Relaxed structures from a DFT study of H on N's site at the threading edge (a-type) dislocation in GaN (P63mc)

They can include metastable forms and reference structures, such as a clean host or a free molecule. Learned potentials proposed many of the starting structures, and made any amorphous part.

The defect in the perfect supercell (Ga336HN335), relaxed in r2SCAN:
672
Lattice="17.5099 -19.2996 0 20.6935 19.2996 0 0 0 10.3674" pbc="T T T"
Ga 22.307 -14.716 0.011
Ga 20.658 -12.022 0.002
Ga 23.873 -11.956 0.005
Ga 22.272 -9.22 -0.001
Ga 25.466 -9.196 0
Ga 6.374 -3.683 0.001
Ga 1.612 -0.929 0.011
Ga 4.793 -0.934 0.006
Ga 7.971 -0.923 0.002
Ga 36.656 -0.849 0.001
Ga 3.235 1.81 0.005
Ga 6.393 1.833 0.007
Ga 9.566 1.837 0.002
Ga 12.744 1.838 -0.001
Ga 7.974 4.593 0.005
Ga 11.152 4.596 0.001
Ga 14.332 4.597 -0.001
Ga 9.553 7.352 0.002
Ga 12.738 7.355 0
Ga 11.144 10.11 -0.001
Ga 19.103 12.876 0
Ga 22.284 12.87 0
Ga 20.696 15.635 0.004
Ga 23.885 15.616 0.003
Ga 17.525 15.652 -0.001
Ga 17.71 -17.291 0.065
Ga 19.056 -14.963 0.065
N 15.934 -14.715 1.879
N 17.518 -11.953 1.936
N 11.132 -11.944 1.935
N 14.315 -11.944 1.925
N 9.545 -9.189 1.943
N 12.729 -9.188 1.94
N 15.919 -9.196 1.94
N 19.102 -9.2 1.949
N 7.959 -6.434 1.949
N 11.142 -6.433 1.946
N 14.329 -6.437 1.945
N 17.512 -6.44 1.947
N 12.739 -3.678 1.949
N 15.923 -3.68 1.948
N 19.105 -3.682 1.949
N 22.286 -3.682 1.95
N 25.469 -3.681 1.95
N 28.654 -3.677 1.95
N 17.514 -0.922 1.95
N 20.696 -0.923 1.949
N 23.878 -0.923 1.949
N 27.061 -0.922 1.948
N 30.246 -0.919 1.947
N 33.432 -0.915 1.949
N 19.105 1.837 1.95
N 22.286 1.836 1.949
N 25.468 1.835 1.947
N 28.651 1.836 1.944
N 31.837 1.839 1.94
N 35.026 1.833 1.935
N 20.693 4.595 1.95
N 23.874 4.594 1.948
N 27.055 4.595 1.945
N 30.235 4.596 1.939
N 33.416 4.601 1.925
N 22.282 7.354 1.949
N 25.464 7.353 1.947
N 28.645 7.353 1.942
N 27.057 10.109 1.947
N 17.531 -17.485 2.022
N 19.133 -14.711 2.023
N 22.302 -14.713 1.966
N 20.693 -11.961 1.954
N 23.878 -11.954 1.958
N 22.282 -9.202 1.953
N 25.468 -9.195 1.954
N 20.694 -6.441 1.95
N 23.875 -6.441 1.951
N 27.061 -6.436 1.952
N 30.246 -6.431 1.952
N 6.372 -3.68 1.954
N 9.555 -3.678 1.951
N 31.839 -3.672 1.95
N 1.606 -0.927 1.965
N 4.787 -0.927 1.96
N 7.968 -0.922 1.955
N 11.15 -0.921 1.952
N 14.333 -0.921 1.95
N 36.621 -0.911 1.953
N 3.204 1.827 1.966
N 6.383 1.834 1.961
N 9.562 1.837 1.956
N 12.743 1.838 1.953
N 15.924 1.837 1.951
N 7.971 4.593 1.958
N 11.151 4.596 1.955
N 14.332 4.597 1.953
N 17.512 4.596 1.951
N 9.554 7.351 1.955
N 12.738 7.355 1.953
N 15.92 7.356 1.952
N 19.102 7.355 1.951
N 11.144 10.11 1.953
N 14.328 10.114 1.952
N 17.511 10.115 1.952
N 20.692 10.113 1.952
N 23.874 10.111 1.95
N 15.921 12.874 1.952
N 19.103 12.873 1.953
N 22.285 12.869 1.953
N 25.469 12.864 1.952
N 17.515 15.634 1.953
N 20.697 15.629 1.958
N 23.883 15.618 1.957
Ga 14.315 -15.631 2.542
Ga 15.919 -12.855 2.543
Ga 17.53 -15.635 2.587
Ga 20.72 -15.637 2.617
Ga 12.724 -12.862 2.569
Ga 19.107 -12.876 2.593
Ga 22.287 -12.875 2.599
Ga 11.137 -10.107 2.578
Ga 14.322 -10.105 2.575
Ga 17.51 -10.117 2.581
Ga 20.692 -10.124 2.589
Ga 23.877 -10.116 2.593
Ga 27.062 -10.111 2.592
Ga 9.55 -7.352 2.585
Ga 12.734 -7.35 2.582
Ga 15.92 -7.357 2.582
Ga 19.103 -7.362 2.587
Ga 22.284 -7.363 2.589
Ga 25.469 -7.357 2.591
Ga 28.655 -7.352 2.59
Ga 4.78 -4.598 2.593
Ga 7.963 -4.597 2.59
Ga 11.146 -4.595 2.587
Ga 14.33 -4.598 2.586
Ga 17.513 -4.601 2.587
Ga 20.695 -4.603 2.588
Ga 23.877 -4.603 2.588
Ga 27.062 -4.598 2.589
Ga 30.248 -4.593 2.589
Ga 3.195 -1.845 2.599
Ga 6.378 -1.843 2.595
Ga 9.559 -1.84 2.592
Ga 12.741 -1.84 2.589
Ga 15.923 -1.842 2.588
Ga 19.105 -1.843 2.588
Ga 22.287 -1.844 2.588
Ga 25.469 -1.843 2.587
Ga 28.654 -1.839 2.586
Ga 31.841 -1.834 2.587
Ga 35.029 -1.828 2.588
Ga 1.617 0.905 2.617
Ga 4.794 0.91 2.601
Ga 7.972 0.915 2.596
Ga 11.152 0.917 2.592
Ga 14.333 0.917 2.59
Ga 17.514 0.916 2.589
Ga 20.695 0.915 2.588
Ga 23.877 0.915 2.586
Ga 27.06 0.916 2.584
Ga 30.244 0.919 2.582
Ga 33.431 0.923 2.58
Ga 36.621 0.92 2.592
Ga 6.382 3.671 2.6
Ga 9.561 3.675 2.595
Ga 12.741 3.676 2.592
Ga 15.922 3.676 2.59
Ga 19.103 3.675 2.589
Ga 22.283 3.674 2.587
Ga 25.464 3.674 2.585
Ga 28.645 3.674 2.581
Ga 31.826 3.676 2.575
Ga 7.963 6.431 2.595
Ga 11.147 6.434 2.593
Ga 14.329 6.435 2.591
Ga 17.511 6.435 2.59
Ga 20.692 6.434 2.588
Ga 23.873 6.433 2.587
Ga 27.054 6.433 2.583
Ga 30.235 6.434 2.578
Ga 12.737 9.193 2.591
Ga 15.92 9.194 2.591
Ga 19.101 9.193 2.59
Ga 22.283 9.192 2.589
Ga 25.465 9.191 2.587
Ga 28.648 9.191 2.583
Ga 23.876 11.948 2.59
Ga 27.06 11.947 2.588
Ga 14.33 11.952 2.59
Ga 17.512 11.953 2.591
Ga 20.693 11.951 2.591
Ga 15.924 14.713 2.589
Ga 19.105 14.711 2.593
Ga 22.288 14.707 2.594
Ga 20.7 17.468 2.598
N 14.297 -15.627 4.486
N 17.491 -15.612 4.546
N 12.723 -12.861 4.52
N 15.907 -12.842 4.486
N 11.137 -10.106 4.531
N 14.319 -10.1 4.526
N 17.508 -10.114 4.535
N 20.692 -10.122 4.545
N 23.877 -10.115 4.547
N 27.062 -10.111 4.546
N 9.55 -7.351 4.538
N 15.919 -7.355 4.536
N 19.102 -7.361 4.541
N 22.285 -7.362 4.543
N 25.47 -7.357 4.544
N 28.655 -7.352 4.544
N 12.733 -7.348 4.535
N 4.778 -4.596 4.546
N 7.963 -4.596 4.543
N 11.146 -4.594 4.54
N 14.33 -4.597 4.539
N 17.513 -4.601 4.54
N 20.695 -4.603 4.542
N 23.878 -4.602 4.542
N 27.062 -4.598 4.542
N 30.248 -4.593 4.543
N 6.376 -1.841 4.548
N 9.558 -1.839 4.545
N 12.741 -1.84 4.542
N 15.923 -1.842 4.541
N 19.105 -1.843 4.541
N 22.286 -1.844 4.541
N 25.469 -1.843 4.541
N 28.654 -1.839 4.54
N 31.84 -1.834 4.541
N 35.027 -1.829 4.545
N 7.969 0.917 4.549
N 11.151 0.918 4.545
N 14.332 0.917 4.543
N 17.513 0.916 4.542
N 20.695 0.915 4.541
N 23.876 0.915 4.54
N 27.059 0.916 4.538
N 30.242 0.919 4.535
N 33.427 0.923 4.535
N 9.558 3.675 4.548
N 12.74 3.676 4.545
N 15.921 3.675 4.543
N 19.102 3.674 4.542
N 22.283 3.673 4.54
N 25.463 3.673 4.538
N 28.643 3.674 4.534
N 31.821 3.676 4.526
N 7.961 6.431 4.549
N 11.146 6.434 4.546
N 14.329 6.434 4.545
N 17.511 6.434 4.543
N 20.692 6.433 4.542
N 23.873 6.432 4.54
N 27.054 6.433 4.536
N 30.235 6.434 4.53
N 12.737 9.192 4.545
N 15.92 9.193 4.544
N 19.101 9.193 4.543
N 22.283 9.192 4.542
N 25.465 9.191 4.54
N 28.648 9.191 4.536
N 23.876 11.949 4.544
N 27.06 11.948 4.541
N 14.33 11.952 4.544
N 17.512 11.952 4.545
N 20.693 11.951 4.545
N 15.923 14.712 4.544
N 19.104 14.711 4.547
N 22.286 14.708 4.548
N 20.702 -15.632 4.57
N 19.098 -12.867 4.551
N 22.283 -12.872 4.554
N 3.19 -1.839 4.553
N 1.604 0.918 4.569
N 4.787 0.914 4.554
N 36.609 0.924 4.551
N 6.375 3.673 4.553
N 20.696 17.469 4.553
Ga 15.871 -14.678 5.085
Ga 17.512 -17.462 5.166
Ga 19.104 -14.706 5.166
Ga 22.293 -14.709 5.197
Ga 17.506 -11.952 5.17
Ga 20.689 -11.957 5.196
Ga 23.877 -11.953 5.188
Ga 11.131 -11.943 5.166
Ga 14.313 -11.937 5.152
Ga 9.545 -9.188 5.174
Ga 12.727 -9.185 5.169
Ga 15.917 -9.192 5.171
Ga 19.102 -9.199 5.179
Ga 22.282 -9.201 5.185
Ga 25.469 -9.195 5.184
Ga 7.958 -6.433 5.179
Ga 11.141 -6.431 5.176
Ga 14.328 -6.435 5.175
Ga 17.512 -6.439 5.177
Ga 20.694 -6.441 5.18
Ga 23.876 -6.441 5.182
Ga 27.061 -6.436 5.182
Ga 30.246 -6.431 5.182
Ga 6.371 -3.678 5.185
Ga 9.554 -3.676 5.181
Ga 12.739 -3.678 5.179
Ga 15.922 -3.68 5.179
Ga 19.104 -3.682 5.179
Ga 22.286 -3.683 5.18
Ga 25.469 -3.681 5.18
Ga 28.654 -3.677 5.18
Ga 31.839 -3.672 5.181
Ga 1.599 -0.921 5.197
Ga 4.784 -0.923 5.19
Ga 7.967 -0.921 5.186
Ga 11.149 -0.92 5.183
Ga 14.332 -0.921 5.181
Ga 17.514 -0.922 5.18
Ga 20.696 -0.923 5.18
Ga 23.877 -0.924 5.179
Ga 27.061 -0.922 5.178
Ga 30.245 -0.919 5.177
Ga 33.432 -0.914 5.179
Ga 36.616 -0.909 5.195
Ga 3.198 1.831 5.204
Ga 6.378 1.835 5.191
Ga 9.56 1.837 5.186
Ga 12.741 1.838 5.183
Ga 15.923 1.837 5.181
Ga 19.104 1.836 5.18
Ga 22.285 1.835 5.179
Ga 25.467 1.835 5.177
Ga 28.649 1.836 5.174
Ga 31.833 1.839 5.171
Ga 35.019 1.843 5.17
Ga 7.966 4.593 5.189
Ga 11.149 4.595 5.185
Ga 14.331 4.596 5.183
Ga 17.512 4.596 5.181
Ga 20.693 4.595 5.18
Ga 23.873 4.594 5.178
Ga 27.053 4.594 5.175
Ga 30.232 4.596 5.169
Ga 33.41 4.599 5.152
Ga 9.553 7.351 5.186
Ga 12.737 7.354 5.184
Ga 15.92 7.355 5.182
Ga 19.101 7.354 5.181
Ga 22.282 7.353 5.18
Ga 25.463 7.353 5.177
Ga 28.644 7.354 5.173
Ga 11.144 10.11 5.183
Ga 14.328 10.113 5.183
Ga 17.511 10.114 5.182
Ga 20.692 10.113 5.182
Ga 23.874 10.111 5.181
Ga 27.056 10.11 5.178
Ga 15.921 12.873 5.183
Ga 19.103 12.873 5.184
Ga 22.285 12.87 5.184
Ga 25.468 12.867 5.182
Ga 17.514 15.633 5.185
Ga 20.696 15.63 5.187
Ga 23.881 15.623 5.188
N 15.814 -14.646 7
N 17.516 -17.431 7.143
N 19.078 -14.726 7.143
N 22.282 -14.713 7.147
N 17.503 -11.961 7.127
N 23.873 -11.956 7.142
N 11.125 -11.94 7.118
N 14.3 -11.927 7.106
N 9.542 -9.187 7.126
N 12.723 -9.182 7.122
N 15.917 -9.194 7.125
N 19.1 -9.203 7.133
N 22.277 -9.206 7.14
N 25.466 -9.196 7.138
N 7.957 -6.433 7.132
N 11.14 -6.43 7.129
N 14.328 -6.435 7.129
N 17.512 -6.44 7.131
N 20.693 -6.443 7.134
N 23.874 -6.443 7.136
N 27.06 -6.437 7.136
N 30.246 -6.431 7.136
N 6.37 -3.678 7.137
N 9.554 -3.676 7.134
N 12.739 -3.678 7.133
N 15.923 -3.68 7.132
N 19.105 -3.682 7.133
N 22.286 -3.683 7.134
N 25.468 -3.682 7.134
N 28.654 -3.677 7.133
N 31.84 -3.671 7.134
N 1.596 -0.91 7.146
N 4.783 -0.923 7.142
N 7.966 -0.921 7.139
N 11.149 -0.92 7.136
N 14.332 -0.921 7.134
N 17.514 -0.922 7.133
N 20.696 -0.923 7.133
N 23.877 -0.924 7.132
N 27.061 -0.923 7.132
N 30.246 -0.919 7.131
N 33.434 -0.911 7.132
N 3.197 1.831 7.149
N 6.378 1.835 7.143
N 9.56 1.837 7.139
N 12.742 1.838 7.136
N 15.923 1.838 7.135
N 19.104 1.837 7.134
N 22.285 1.836 7.132
N 25.467 1.835 7.131
N 28.65 1.836 7.128
N 31.835 1.839 7.125
N 35.025 1.85 7.127
N 7.963 4.593 7.142
N 11.148 4.596 7.138
N 14.331 4.597 7.136
N 17.512 4.596 7.135
N 20.693 4.595 7.133
N 23.873 4.595 7.131
N 27.051 4.595 7.128
N 30.227 4.598 7.121
N 33.394 4.605 7.105
N 9.552 7.35 7.139
N 12.737 7.355 7.137
N 15.92 7.356 7.136
N 19.101 7.355 7.135
N 22.282 7.354 7.133
N 25.462 7.353 7.13
N 28.641 7.355 7.126
N 11.143 10.11 7.137
N 14.328 10.114 7.136
N 17.51 10.115 7.136
N 20.692 10.114 7.135
N 23.873 10.112 7.134
N 27.055 10.111 7.131
N 15.921 12.876 7.137
N 19.103 12.875 7.137
N 22.285 12.871 7.137
N 25.467 12.867 7.135
N 17.516 15.64 7.139
N 20.696 15.634 7.141
N 23.879 15.626 7.14
N 20.677 -11.973 7.153
N 36.623 -0.891 7.152
Ga 17.405 -15.563 7.573
Ga 14.29 -15.608 7.731
Ga 12.715 -12.857 7.747
Ga 15.886 -12.845 7.731
Ga 20.692 -15.637 7.796
Ga 19.084 -12.898 7.803
Ga 22.282 -12.878 7.785
Ga 11.134 -10.103 7.761
Ga 14.314 -10.096 7.755
Ga 17.507 -10.12 7.766
Ga 20.685 -10.131 7.78
Ga 23.875 -10.118 7.777
Ga 27.061 -10.111 7.776
Ga 15.92 -7.356 7.767
Ga 19.102 -7.364 7.771
Ga 22.282 -7.366 7.775
Ga 25.468 -7.358 7.775
Ga 28.654 -7.352 7.774
Ga 9.548 -7.35 7.768
Ga 12.731 -7.346 7.766
Ga 4.777 -4.595 7.776
Ga 7.962 -4.596 7.773
Ga 11.145 -4.594 7.771
Ga 14.33 -4.597 7.77
Ga 17.513 -4.601 7.77
Ga 20.695 -4.604 7.772
Ga 23.877 -4.604 7.773
Ga 27.062 -4.598 7.772
Ga 30.248 -4.592 7.773
Ga 3.189 -1.836 7.784
Ga 6.375 -1.841 7.779
Ga 9.558 -1.839 7.775
Ga 12.741 -1.84 7.773
Ga 15.923 -1.842 7.772
Ga 19.105 -1.843 7.771
Ga 22.286 -1.844 7.771
Ga 25.469 -1.843 7.771
Ga 28.654 -1.839 7.77
Ga 31.842 -1.832 7.771
Ga 35.032 -1.819 7.78
Ga 1.603 0.929 7.795
Ga 4.79 0.912 7.785
Ga 7.97 0.917 7.779
Ga 11.151 0.918 7.776
Ga 14.332 0.918 7.774
Ga 17.514 0.916 7.772
Ga 20.695 0.915 7.771
Ga 23.876 0.915 7.77
Ga 27.059 0.915 7.768
Ga 30.244 0.918 7.766
Ga 33.432 0.927 7.766
Ga 36.628 0.951 7.802
Ga 6.371 3.672 7.785
Ga 9.557 3.675 7.778
Ga 12.74 3.676 7.775
Ga 15.921 3.676 7.774
Ga 19.102 3.675 7.772
Ga 22.283 3.674 7.771
Ga 25.462 3.674 7.769
Ga 28.641 3.675 7.764
Ga 31.815 3.678 7.755
Ga 7.96 6.43 7.78
Ga 11.146 6.434 7.777
Ga 14.329 6.435 7.775
Ga 17.511 6.435 7.774
Ga 20.691 6.434 7.772
Ga 23.872 6.433 7.77
Ga 27.052 6.433 7.767
Ga 30.231 6.435 7.761
Ga 12.737 9.193 7.775
Ga 15.92 9.194 7.774
Ga 19.101 9.194 7.774
Ga 22.282 9.192 7.773
Ga 25.464 9.191 7.77
Ga 28.646 9.192 7.766
Ga 23.875 11.95 7.774
Ga 27.059 11.948 7.771
Ga 14.33 11.954 7.774
Ga 17.512 11.954 7.775
Ga 20.693 11.952 7.775
Ga 15.925 14.716 7.775
Ga 19.105 14.714 7.777
Ga 22.286 14.71 7.779
Ga 20.7 17.473 7.785
H 16.832 -15.234 9.114
N 20.759 -15.658 9.736
N 14.266 -15.614 9.692
N 12.713 -12.856 9.702
N 22.284 -12.881 9.737
N 15.88 -12.821 9.692
N 20.677 -10.161 9.733
N 11.135 -10.103 9.714
N 14.314 -10.09 9.709
N 17.512 -10.136 9.72
N 23.875 -10.119 9.73
N 27.062 -10.11 9.73
N 9.55 -7.351 9.721
N 15.922 -7.361 9.72
N 19.102 -7.37 9.725
N 22.28 -7.375 9.728
N 25.469 -7.358 9.728
N 28.655 -7.351 9.728
N 12.732 -7.345 9.718
N 4.782 -4.601 9.729
N 7.965 -4.598 9.726
N 11.147 -4.594 9.724
N 14.332 -4.599 9.723
N 17.514 -4.604 9.724
N 20.695 -4.607 9.725
N 23.876 -4.607 9.726
N 27.063 -4.598 9.726
N 30.251 -4.591 9.726
N 3.202 -1.852 9.735
N 6.384 -1.848 9.731
N 9.561 -1.841 9.728
N 12.742 -1.841 9.726
N 15.924 -1.843 9.725
N 19.105 -1.845 9.725
N 22.287 -1.846 9.725
N 25.47 -1.844 9.724
N 28.656 -1.838 9.724
N 31.848 -1.829 9.725
N 35.053 -1.796 9.733
N 1.655 0.882 9.735
N 4.819 0.896 9.735
N 7.98 0.913 9.732
N 11.155 0.917 9.729
N 14.334 0.917 9.727
N 17.514 0.915 9.726
N 20.695 0.914 9.725
N 23.877 0.914 9.724
N 27.06 0.915 9.722
N 30.249 0.919 9.72
N 33.449 0.931 9.719
N 6.393 3.669 9.736
N 9.565 3.675 9.731
N 12.743 3.676 9.729
N 15.922 3.675 9.727
N 19.102 3.674 9.726
N 22.283 3.673 9.724
N 25.462 3.673 9.722
N 28.64 3.673 9.717
N 31.81 3.676 9.708
N 7.961 6.431 9.733
N 11.147 6.435 9.73
N 14.329 6.435 9.728
N 17.511 6.434 9.727
N 20.691 6.433 9.726
N 23.872 6.432 9.723
N 27.052 6.432 9.72
N 30.231 6.434 9.714
N 12.738 9.194 9.729
N 15.92 9.194 9.728
N 19.101 9.193 9.727
N 22.282 9.192 9.726
N 25.464 9.191 9.724
N 28.647 9.191 9.72
N 23.875 11.949 9.727
N 27.061 11.946 9.725
N 14.332 11.956 9.728
N 17.512 11.954 9.728
N 20.692 11.952 9.728
N 15.932 14.723 9.729
N 19.106 14.715 9.73
N 22.286 14.708 9.732
N 20.704 17.473 9.736
N 19.059 -13.012 9.753
N 36.715 1.031 9.752
Ga 15.785 -14.629 10.309
Ga 11.124 -11.939 10.349
Ga 14.29 -11.915 10.344
Ga 33.379 4.608 10.344
Ga 17.519 -11.984 10.353
Ga 9.543 -9.187 10.357
Ga 12.724 -9.179 10.354
Ga 15.922 -9.201 10.354
Ga 19.1 -9.212 10.363
Ga 7.959 -6.434 10.363
Ga 11.141 -6.43 10.36
Ga 14.33 -6.437 10.359
Ga 17.514 -6.443 10.361
Ga 20.693 -6.447 10.364
Ga 23.872 -6.447 10.365
Ga 27.061 -6.436 10.365
Ga 30.247 -6.43 10.365
Ga 9.556 -3.677 10.365
Ga 12.74 -3.679 10.363
Ga 15.923 -3.681 10.362
Ga 19.105 -3.684 10.363
Ga 22.286 -3.685 10.364
Ga 25.468 -3.683 10.364
Ga 28.655 -3.677 10.364
Ga 31.843 -3.668 10.364
Ga 11.152 -0.921 10.366
Ga 14.333 -0.922 10.364
Ga 17.515 -0.923 10.364
Ga 20.696 -0.924 10.363
Ga 23.878 -0.925 10.363
Ga 27.062 -0.923 10.361
Ga 30.249 -0.918 10.361
Ga 33.442 -0.907 10.363
Ga 15.924 1.837 10.365
Ga 19.105 1.836 10.364
Ga 22.286 1.835 10.363
Ga 25.468 1.834 10.361
Ga 28.652 1.835 10.358
Ga 31.843 1.839 10.353
Ga 35.054 1.848 10.352
Ga 17.512 4.596 10.365
Ga 20.693 4.595 10.364
Ga 23.872 4.594 10.362
Ga 27.051 4.594 10.359
Ga 30.225 4.596 10.354
Ga 15.92 7.356 10.366
Ga 19.101 7.355 10.365
Ga 22.282 7.354 10.364
Ga 25.462 7.353 10.361
Ga 28.642 7.354 10.357
Ga 14.329 10.116 10.366
Ga 17.511 10.116 10.366
Ga 20.692 10.114 10.366
Ga 23.873 10.111 10.364
Ga 27.056 10.109 10.361
Ga 15.924 12.88 10.366
Ga 25.469 12.863 10.366
